Relaxed structures from a DFT study of P substituting for Si at the (112)[1-10] symmetric tilt grain boundary in C11b MoSi2

They can include metastable forms and reference structures, such as a clean host or a free molecule. Learned potentials proposed many of the starting structures, and made any amorphous part.

A periodic cell (Mo56PSi111), relaxed in r2SCAN with the first 20 atoms held:
168
Lattice="9.056 0 0 4.528 9.0347 0 0 0 28.2001" pbc="T T T"
Mo 1.132 0.516 0
Mo 5.66 0.516 0
Mo 5.66 5.033 0
Mo 10.188 5.033 0
Si 3.396 4.014 1.13
Si 7.924 4.014 1.13
Si 7.924 8.532 1.13
Si 12.452 8.532 1.13
Si 5.66 2.734 1.343
Si 10.188 2.734 1.343
Si 5.66 7.251 1.343
Si 10.188 7.251 1.343
Si 5.66 2.734 26.857
Si 10.188 2.734 26.857
Si 5.66 7.251 26.857
Si 10.188 7.251 26.857
Si 3.396 4.014 27.07
Si 7.924 4.014 27.07
Si 7.924 8.532 27.07
Si 12.452 8.532 27.07
Mo 3.396 1.692 2.204
Mo 7.924 1.692 2.204
Mo 3.396 6.209 2.205
Mo 7.923 6.209 2.205
Si 1.131 0.558 2.746
Si 5.66 0.558 2.745
Si 5.66 5.075 2.746
Si 10.188 5.075 2.746
Si 3.395 3.955 3.557
Si 7.923 3.955 3.557
Si 7.923 8.473 3.557
Si 12.451 8.473 3.557
Mo 5.659 2.82 4.094
Mo 10.187 2.82 4.095
Mo 5.659 7.337 4.095
Mo 10.187 7.338 4.095
Si 3.395 1.701 4.744
Si 7.923 1.701 4.744
Si 3.395 6.218 4.745
Si 7.923 6.218 4.745
Si 1.131 0.55 5.413
Si 5.659 0.55 5.412
Si 5.659 5.067 5.412
Si 10.187 5.067 5.413
Mo 3.394 3.954 6.094
Mo 7.923 3.954 6.094
Mo 7.923 8.471 6.093
Mo 12.45 8.471 6.093
Si 5.659 2.834 6.703
Si 10.187 2.833 6.705
Si 10.187 7.35 6.703
Si 5.659 7.351 6.705
Si 3.393 1.684 7.397
Si 7.923 1.684 7.397
Si 3.395 6.201 7.398
Si 7.922 6.201 7.398
Mo 1.13 0.565 8.016
Mo 5.658 0.565 8.018
Mo 5.658 5.082 8.018
Mo 10.186 5.082 8.023
Si 3.394 3.965 8.689
Si 7.923 3.965 8.689
Si 7.92 8.484 8.686
Si 12.452 8.484 8.686
Si 5.658 2.817 9.356
Si 10.186 2.812 9.367
Si 5.658 7.336 9.365
Si 10.186 7.333 9.354
Mo 3.39 1.696 10.019
Mo 7.926 1.696 10.019
Mo 3.398 6.216 10.019
Mo 7.917 6.216 10.019
Si 1.13 0.558 10.549
Si 5.658 0.565 10.543
Si 5.658 5.074 10.543
Si 10.186 5.074 10.549
Si 7.939 8.471 11.334
Si 12.433 8.472 11.334
Si 3.39 3.96 11.358
Si 7.926 3.96 11.358
Mo 5.658 2.834 11.896
Mo 10.186 2.795 11.923
Mo 10.186 7.338 11.897
Mo 5.658 7.392 11.925
Si 3.429 1.788 12.748
Si 7.888 1.788 12.747
Si 3.389 6.301 12.759
Si 7.928 6.3 12.759
P 1.132 0.495 13.036
Si 5.658 0.5 12.969
Si 5.658 5.036 12.97
Si 10.187 5.006 12.971
Mo 3.393 4.009 14.092
Mo 7.925 4.009 14.092
Mo 7.922 8.523 14.078
Mo 12.45 8.522 14.079
Si 1.13 0.541 15.224
Si 5.659 0.511 15.229
Si 5.659 5.032 15.228
Si 10.187 5.029 15.231
Si 3.398 1.79 15.443
Si 7.921 1.79 15.443
Si 3.395 6.307 15.438
Si 7.925 6.307 15.438
Mo 5.659 2.832 16.296
Mo 10.187 2.834 16.299
Mo 5.66 7.36 16.287
Mo 10.188 7.35 16.296
Si 3.396 3.968 16.843
Si 7.923 3.968 16.843
Si 7.924 8.483 16.845
Si 12.451 8.483 16.845
Si 1.132 0.568 17.659
Si 5.66 0.568 17.655
Si 5.66 5.087 17.652
Si 10.188 5.087 17.656
Mo 3.396 1.704 18.182
Mo 7.923 1.704 18.182
Mo 3.397 6.224 18.182
Mo 7.923 6.224 18.182
Si 5.66 2.823 18.84
Si 10.188 2.824 18.842
Si 5.66 7.341 18.839
Si 10.188 7.341 18.842
Si 3.396 3.973 19.51
Si 7.923 3.973 19.51
Si 7.924 8.491 19.51
Si 12.452 8.491 19.51
Mo 1.132 0.57 20.184
Mo 5.66 0.57 20.184
Mo 5.66 5.087 20.182
Mo 10.188 5.088 20.183
Si 3.396 1.689 20.802
Si 7.924 1.689 20.802
Si 3.396 6.207 20.801
Si 7.924 6.207 20.801
Si 5.66 2.838 21.495
Si 10.188 2.838 21.496
Si 5.66 7.355 21.495
Si 10.188 7.355 21.496
Mo 3.396 3.958 22.108
Mo 7.924 3.958 22.108
Mo 7.924 8.475 22.108
Mo 12.452 8.475 22.108
Si 1.132 0.554 22.788
Si 5.66 0.554 22.787
Si 5.66 5.072 22.787
Si 10.188 5.072 22.787
Si 3.396 1.704 23.455
Si 7.924 1.704 23.455
Si 3.396 6.221 23.455
Si 7.924 6.221 23.455
Mo 5.66 2.823 24.107
Mo 10.188 2.823 24.107
Mo 5.66 7.34 24.107
Mo 10.188 7.34 24.107
Si 3.396 3.958 24.643
Si 7.924 3.958 24.643
Si 7.924 8.475 24.643
Si 12.452 8.475 24.643
Si 1.132 0.56 25.453
Si 5.66 0.56 25.453
Si 5.66 5.077 25.453
Si 10.188 5.077 25.453
Mo 3.396 1.693 25.997
Mo 7.924 1.693 25.997
Mo 3.396 6.21 25.997
Mo 7.924 6.21 25.997

A slab (Mo56PSi111), relaxed in r2SCAN with the first 20 atoms held:
168
Lattice="9.056 0 0 4.528 9.0347 0 0 0 40.27" pbc="T T F"
Si 5.659 2.78 17.809
Si 10.187 2.78 17.809
Si 5.659 7.297 17.809
Si 10.187 7.297 17.809
Si 3.395 4.061 18.023
Si 7.923 4.061 18.023
Si 7.923 8.578 18.023
Si 12.451 8.578 18.023
Mo 1.131 0.563 19.155
Mo 5.659 0.563 19.155
Mo 5.659 5.081 19.155
Mo 10.187 5.081 19.155
Si 3.395 4.065 20.284
Si 7.923 4.065 20.284
Si 7.923 8.582 20.284
Si 12.451 8.582 20.284
Si 5.659 2.782 20.499
Si 10.187 2.782 20.499
Si 5.659 7.3 20.499
Si 10.187 7.3 20.499
Si 3.393 2.139 6.498
Si 7.921 2.139 6.498
Si 3.393 6.657 6.498
Si 7.921 6.657 6.498
Mo 5.657 2.81 7.292
Mo 10.185 2.81 7.292
Mo 5.657 7.327 7.292
Mo 10.185 7.327 7.292
Si 3.394 3.994 7.931
Si 7.921 3.994 7.931
Si 7.921 8.511 7.931
Si 12.45 8.511 7.931
Si 1.129 0.598 8.424
Si 5.657 0.598 8.424
Si 5.657 5.115 8.424
Si 10.185 5.115 8.424
Mo 3.394 1.732 9.191
Mo 7.921 1.732 9.191
Mo 3.394 6.25 9.19
Mo 7.921 6.25 9.191
Si 5.658 2.846 9.804
Si 10.186 2.846 9.804
Si 5.658 7.364 9.804
Si 10.186 7.364 9.804
Si 3.394 3.994 10.47
Si 7.922 3.994 10.47
Si 7.922 8.511 10.47
Si 12.45 8.511 10.47
Mo 1.13 0.601 11.131
Mo 5.658 0.601 11.131
Mo 5.658 5.119 11.131
Mo 10.186 5.119 11.131
Si 3.394 1.725 11.762
Si 7.922 1.725 11.762
Si 3.394 6.243 11.762
Si 7.922 6.243 11.762
Si 5.658 2.868 12.448
Si 10.186 2.868 12.448
Si 5.658 7.386 12.448
Si 10.186 7.386 12.448
Mo 3.394 3.997 13.073
Mo 7.922 3.997 13.073
Mo 7.922 8.515 13.073
Mo 12.45 8.514 13.073
Si 1.13 0.598 13.729
Si 5.658 0.598 13.729
Si 5.658 5.115 13.729
Si 10.186 5.115 13.729
Si 3.394 1.743 14.412
Si 7.922 1.743 14.412
Si 3.394 6.261 14.412
Si 7.922 6.261 14.412
Mo 5.658 2.867 15.064
Mo 10.186 2.867 15.064
Mo 5.658 7.384 15.064
Mo 10.186 7.384 15.064
Si 3.394 4.002 15.598
Si 7.922 4.002 15.598
Si 7.922 8.519 15.598
Si 12.45 8.519 15.598
Si 1.131 0.605 16.401
Si 5.659 0.605 16.401
Si 5.659 5.122 16.401
Si 10.187 5.122 16.401
Mo 3.395 1.738 16.955
Mo 7.923 1.738 16.955
Mo 3.395 6.256 16.955
Mo 7.923 6.256 16.955
Mo 3.395 1.741 21.356
Mo 7.923 1.741 21.356
Mo 3.395 6.258 21.356
Mo 7.923 6.258 21.356
Si 1.131 0.607 21.902
Si 5.659 0.606 21.902
Si 5.659 5.124 21.902
Si 10.187 5.124 21.902
Si 3.395 4.004 22.71
Si 7.923 4.004 22.71
Si 7.923 8.521 22.71
Si 12.451 8.521 22.71
Mo 5.659 2.869 23.247
Mo 10.187 2.869 23.247
Mo 5.659 7.386 23.247
Mo 10.187 7.386 23.247
Si 3.395 1.748 23.897
Si 7.923 1.748 23.897
Si 3.395 6.265 23.897
Si 7.923 6.265 23.897
Si 1.131 0.599 24.571
Si 5.659 0.6 24.573
Si 5.659 5.117 24.573
Si 10.187 5.117 24.573
Mo 3.395 4.002 25.241
Mo 7.923 4.002 25.241
Mo 7.922 8.519 25.241
Mo 12.451 8.519 25.241
Si 5.659 2.878 25.859
Si 10.186 2.879 25.86
Si 5.659 7.396 25.859
Si 10.187 7.396 25.86
Si 3.395 1.731 26.546
Si 7.922 1.731 26.546
Si 3.394 6.247 26.544
Si 7.923 6.247 26.544
Mo 1.131 0.611 27.177
Mo 5.659 0.611 27.178
Mo 5.659 5.129 27.178
Mo 10.187 5.13 27.179
Si 3.395 4.005 27.839
Si 7.922 4.005 27.839
Si 7.924 8.521 27.837
Si 12.449 8.521 27.837
Si 5.659 2.857 28.503
Si 10.187 2.86 28.504
Si 5.659 7.371 28.501
Si 10.187 7.372 28.503
Mo 3.393 1.733 29.142
Mo 7.925 1.733 29.142
Mo 3.4 6.253 29.143
Mo 7.917 6.253 29.143
Si 1.131 0.607 29.765
Si 5.659 0.608 29.788
Si 5.659 5.128 29.788
Si 10.187 5.13 29.794
Si 3.393 3.98 30.468
Si 7.924 3.98 30.468
Si 7.927 8.499 30.468
Si 12.446 8.499 30.468
Mo 5.659 2.865 31.073
Mo 10.187 2.87 31.08
Mo 5.659 7.392 31.104
Mo 10.187 7.383 31.075
Si 3.409 1.74 31.846
Si 7.908 1.74 31.846
Si 3.389 6.247 31.832
Si 7.928 6.247 31.832
Si 1.131 0.636 32.269
Si 5.659 0.61 32.333
Si 5.659 5.113 32.326
Si 10.187 5.137 32.346
Mo 3.396 3.945 32.978
Mo 7.921 3.945 32.978
Mo 7.909 8.466 32.971
Mo 12.464 8.466 32.971
Si 5.659 3.279 33.783
Si 10.187 3.308 33.8
Si 10.186 7.798 33.767
P 5.659 7.986 33.755

A slab (Mo56PSi111), relaxed in r2SCAN with the first 20 atoms held:
168
Lattice="9.056 0 0 4.528 9.0347 0 0 0 40.27" pbc="T T F"
Si 5.659 2.78 17.809
Si 10.187 2.78 17.809
Si 5.659 7.297 17.809
Si 10.187 7.297 17.809
Si 3.395 4.061 18.023
Si 7.923 4.061 18.023
Si 7.923 8.578 18.023
Si 12.451 8.578 18.023
Mo 1.131 0.563 19.155
Mo 5.659 0.563 19.155
Mo 5.659 5.081 19.155
Mo 10.187 5.081 19.155
Si 3.395 4.065 20.284
Si 7.923 4.065 20.284
Si 7.923 8.582 20.284
Si 12.451 8.582 20.284
Si 5.659 2.782 20.499
Si 10.187 2.782 20.499
Si 5.659 7.3 20.499
Si 10.187 7.3 20.499
Si 3.393 2.139 6.498
Si 7.921 2.139 6.498
Si 3.393 6.656 6.498
Si 7.921 6.656 6.498
Mo 5.657 2.809 7.292
Mo 10.185 2.809 7.292
Mo 5.657 7.326 7.292
Mo 10.185 7.326 7.292
Si 3.394 3.993 7.931
Si 7.921 3.993 7.931
Si 7.921 8.511 7.931
Si 12.45 8.511 7.931
Si 1.129 0.597 8.425
Si 5.657 0.597 8.425
Si 5.657 5.115 8.425
Si 10.185 5.115 8.425
Mo 3.393 1.732 9.191
Mo 7.921 1.732 9.191
Mo 3.393 6.249 9.191
Mo 7.921 6.249 9.191
Si 5.658 2.846 9.805
Si 10.185 2.846 9.805
Si 5.657 7.363 9.805
Si 10.185 7.363 9.805
Si 3.393 3.994 10.47
Si 7.921 3.994 10.47
Si 7.921 8.511 10.47
Si 12.45 8.511 10.47
Mo 1.13 0.601 11.131
Mo 5.658 0.601 11.131
Mo 5.658 5.119 11.131
Mo 10.186 5.118 11.131
Si 3.394 1.725 11.763
Si 7.922 1.725 11.763
Si 3.394 6.242 11.763
Si 7.922 6.242 11.763
Si 5.658 2.868 12.448
Si 10.186 2.868 12.448
Si 5.658 7.385 12.448
Si 10.186 7.385 12.448
Mo 3.394 3.997 13.074
Mo 7.922 3.997 13.074
Mo 7.922 8.514 13.074
Mo 12.45 8.514 13.074
Si 1.13 0.598 13.729
Si 5.658 0.598 13.729
Si 5.658 5.115 13.729
Si 10.186 5.115 13.729
Si 3.394 1.743 14.412
Si 7.922 1.743 14.412
Si 3.394 6.261 14.412
Si 7.922 6.261 14.412
Mo 5.658 2.866 15.065
Mo 10.186 2.866 15.065
Mo 5.658 7.384 15.065
Mo 10.186 7.384 15.065
Si 3.394 4.001 15.598
Si 7.922 4.001 15.598
Si 7.922 8.519 15.598
Si 12.45 8.519 15.598
Si 1.13 0.605 16.401
Si 5.658 0.605 16.401
Si 5.658 5.122 16.401
Si 10.186 5.122 16.401
Mo 3.394 1.738 16.956
Mo 7.922 1.738 16.956
Mo 3.394 6.256 16.955
Mo 7.922 6.256 16.956
Mo 3.395 1.74 21.356
Mo 7.923 1.74 21.356
Mo 3.395 6.258 21.356
Mo 7.923 6.258 21.356
Si 1.131 0.606 21.901
Si 5.659 0.606 21.902
Si 5.659 5.123 21.901
Si 10.187 5.124 21.902
Si 3.395 4.003 22.71
Si 7.923 4.003 22.71
Si 7.923 8.52 22.709
Si 12.45 8.52 22.709
Mo 5.659 2.868 23.247
Mo 10.186 2.868 23.247
Mo 5.659 7.385 23.247
Mo 10.187 7.385 23.247
Si 3.394 1.748 23.896
Si 7.923 1.747 23.896
Si 3.394 6.265 23.897
Si 7.923 6.265 23.897
Si 1.13 0.599 24.571
Si 5.658 0.599 24.572
Si 5.658 5.116 24.572
Si 10.186 5.116 24.573
Mo 3.394 4.001 25.242
Mo 7.923 4.001 25.242
Mo 7.923 8.518 25.241
Mo 12.45 8.518 25.241
Si 5.658 2.878 25.858
Si 10.186 2.878 25.86
Si 5.658 7.395 25.859
Si 10.186 7.394 25.859
Si 3.394 1.73 26.543
Si 7.923 1.73 26.543
Si 3.394 6.246 26.546
Si 7.923 6.246 26.546
Mo 1.13 0.611 27.175
Mo 5.658 0.611 27.178
Mo 5.658 5.128 27.179
Mo 10.186 5.128 27.182
Si 3.394 4.003 27.837
Si 7.923 4.003 27.837
Si 7.921 8.521 27.834
Si 12.451 8.521 27.834
Si 5.658 2.856 28.499
Si 10.186 2.856 28.51
Si 5.658 7.37 28.5
Si 10.186 7.371 28.5
Mo 3.39 1.732 29.143
Mo 7.927 1.732 29.143
Mo 3.399 6.25 29.144
Mo 7.918 6.25 29.144
Si 1.131 0.606 29.772
Si 5.658 0.61 29.783
Si 5.658 5.119 29.786
Si 10.186 5.119 29.797
Si 3.386 3.98 30.468
Si 7.931 3.98 30.468
Si 7.935 8.495 30.453
Si 12.438 8.495 30.453
Mo 10.186 2.848 31.097
Mo 5.658 2.872 31.07
Mo 5.658 7.418 31.093
Mo 10.186 7.382 31.074
Si 3.432 1.746 31.83
Si 7.884 1.746 31.83
Si 3.388 6.258 31.847
Si 7.929 6.258 31.847
Si 5.659 0.615 32.325
Si 5.659 5.131 32.337
Si 10.187 5.131 32.336
P 1.13 0.533 32.35
Mo 3.393 3.943 32.976
Mo 7.924 3.943 32.976
Mo 7.908 8.482 32.959
Mo 12.465 8.482 32.959
Si 5.658 3.278 33.781
Si 10.186 3.314 33.801
Si 5.658 7.729 33.782
Si 10.186 7.819 33.771

A slab (Mo56PSi111), relaxed in r2SCAN with the first 20 atoms held:
168
Lattice="9.056 0 0 4.528 9.0347 0 0 0 40.27" pbc="T T F"
Si 5.659 2.78 17.809
Si 10.187 2.78 17.809
Si 5.659 7.297 17.809
Si 10.187 7.297 17.809
Si 3.395 4.061 18.023
Si 7.923 4.061 18.023
Si 7.923 8.578 18.023
Si 12.451 8.578 18.023
Mo 1.131 0.563 19.155
Mo 5.659 0.563 19.155
Mo 5.659 5.081 19.155
Mo 10.187 5.081 19.155
Si 3.395 4.065 20.284
Si 7.923 4.065 20.284
Si 7.923 8.582 20.284
Si 12.451 8.582 20.284
Si 5.659 2.782 20.499
Si 10.187 2.782 20.499
Si 5.659 7.3 20.499
Si 10.187 7.3 20.499
Si 3.394 2.139 6.499
Si 7.922 2.139 6.499
Si 3.394 6.655 6.5
Si 7.922 6.655 6.5
Mo 5.658 2.809 7.293
Mo 10.186 2.809 7.293
Mo 5.658 7.326 7.293
Mo 10.186 7.326 7.293
Si 3.395 3.993 7.932
Si 7.923 3.993 7.932
Si 7.923 8.51 7.932
Si 12.451 8.51 7.932
Si 1.131 0.597 8.425
Si 5.658 0.597 8.425
Si 5.658 5.114 8.426
Si 10.186 5.114 8.426
Mo 3.395 1.731 9.191
Mo 7.923 1.731 9.191
Mo 3.395 6.249 9.192
Mo 7.923 6.249 9.192
Si 5.659 2.845 9.806
Si 10.187 2.845 9.806
Si 5.659 7.363 9.806
Si 10.187 7.363 9.806
Si 3.395 3.993 10.471
Si 7.923 3.993 10.471
Si 7.923 8.511 10.471
Si 12.451 8.511 10.471
Mo 1.131 0.601 11.132
Mo 5.659 0.601 11.132
Mo 5.659 5.118 11.132
Mo 10.187 5.118 11.132
Si 3.395 1.725 11.763
Si 7.923 1.725 11.763
Si 3.395 6.242 11.764
Si 7.923 6.242 11.764
Si 5.659 2.868 12.449
Si 10.186 2.868 12.449
Si 5.659 7.385 12.449
Si 10.187 7.385 12.449
Mo 3.395 3.997 13.074
Mo 7.923 3.997 13.074
Mo 7.923 8.514 13.074
Mo 12.451 8.514 13.074
Si 1.131 0.598 13.729
Si 5.659 0.598 13.729
Si 5.659 5.115 13.729
Si 10.187 5.115 13.729
Si 3.395 1.743 14.412
Si 7.923 1.743 14.412
Si 3.395 6.26 14.412
Si 7.923 6.26 14.412
Mo 5.659 2.866 15.065
Mo 10.187 2.866 15.065
Mo 5.659 7.384 15.065
Mo 10.187 7.384 15.065
Si 3.395 4.001 15.598
Si 7.923 4.001 15.598
Si 7.923 8.518 15.598
Si 12.451 8.518 15.598
Si 1.131 0.605 16.402
Si 5.659 0.605 16.402
Si 5.659 5.122 16.401
Si 10.187 5.122 16.401
Mo 3.395 1.738 16.956
Mo 7.923 1.738 16.956
Mo 3.395 6.256 16.956
Mo 7.923 6.256 16.956
Mo 3.395 1.741 21.356
Mo 7.923 1.741 21.356
Mo 3.395 6.259 21.356
Mo 7.923 6.258 21.356
Si 1.131 0.607 21.901
Si 5.659 0.607 21.901
Si 5.659 5.124 21.901
Si 10.187 5.124 21.901
Si 3.395 4.004 22.709
Si 7.923 4.004 22.71
Si 7.923 8.521 22.709
Si 12.451 8.522 22.71
Mo 5.659 2.87 23.247
Mo 10.187 2.87 23.247
Mo 5.659 7.387 23.247
Mo 10.187 7.387 23.247
Si 3.395 1.749 23.895
Si 7.923 1.75 23.897
Si 3.395 6.267 23.896
Si 7.923 6.266 23.896
Si 1.13 0.601 24.571
Si 5.659 0.601 24.571
Si 5.659 5.118 24.572
Si 10.186 5.118 24.572
Mo 3.395 4.003 25.241
Mo 7.923 4.003 25.241
Mo 7.923 8.521 25.241
Mo 12.451 8.521 25.242
Si 5.659 2.88 25.858
Si 10.186 2.88 25.858
Si 5.659 7.397 25.858
Si 10.186 7.397 25.859
Si 3.394 1.732 26.541
Si 7.922 1.733 26.546
Si 7.922 6.25 26.547
Si 3.394 6.251 26.543
Mo 1.133 0.615 27.178
Mo 5.656 0.615 27.178
Mo 5.658 5.13 27.178
Mo 10.187 5.13 27.178
Si 3.395 4.008 27.828
Si 7.923 4.006 27.837
Si 7.923 8.525 27.832
Si 12.451 8.527 27.837
Si 5.66 2.858 28.503
Si 10.185 2.858 28.502
Si 5.658 7.374 28.501
Si 10.187 7.374 28.501
Mo 7.923 1.742 29.147
Mo 3.395 6.26 29.14
Mo 7.923 6.252 29.141
Mo 3.395 1.739 29.16
Si 1.12 0.605 29.782
Si 5.669 0.605 29.782
Si 5.665 5.134 29.792
Si 10.18 5.134 29.792
Si 3.395 4.019 30.43
Si 7.923 8.478 30.438
Si 7.923 3.99 30.473
Si 12.451 8.499 30.473
Mo 5.635 2.858 31.079
Mo 10.209 2.858 31.079
Mo 5.662 7.389 31.077
Mo 10.183 7.389 31.077
P 3.394 1.768 31.793
Si 3.395 6.247 31.842
Si 7.922 1.745 31.85
Si 7.922 6.286 31.883
Si 1.085 0.623 32.34
Si 5.704 0.623 32.341
Si 5.651 5.125 32.342
Si 10.195 5.125 32.343
Mo 3.394 3.876 32.944
Mo 7.923 8.56 32.942
Mo 7.922 3.955 32.975
Mo 12.451 8.445 32.983
Si 5.67 3.272 33.789
Si 10.174 3.271 33.788
Si 5.69 7.821 33.778
Si 10.155 7.821 33.778
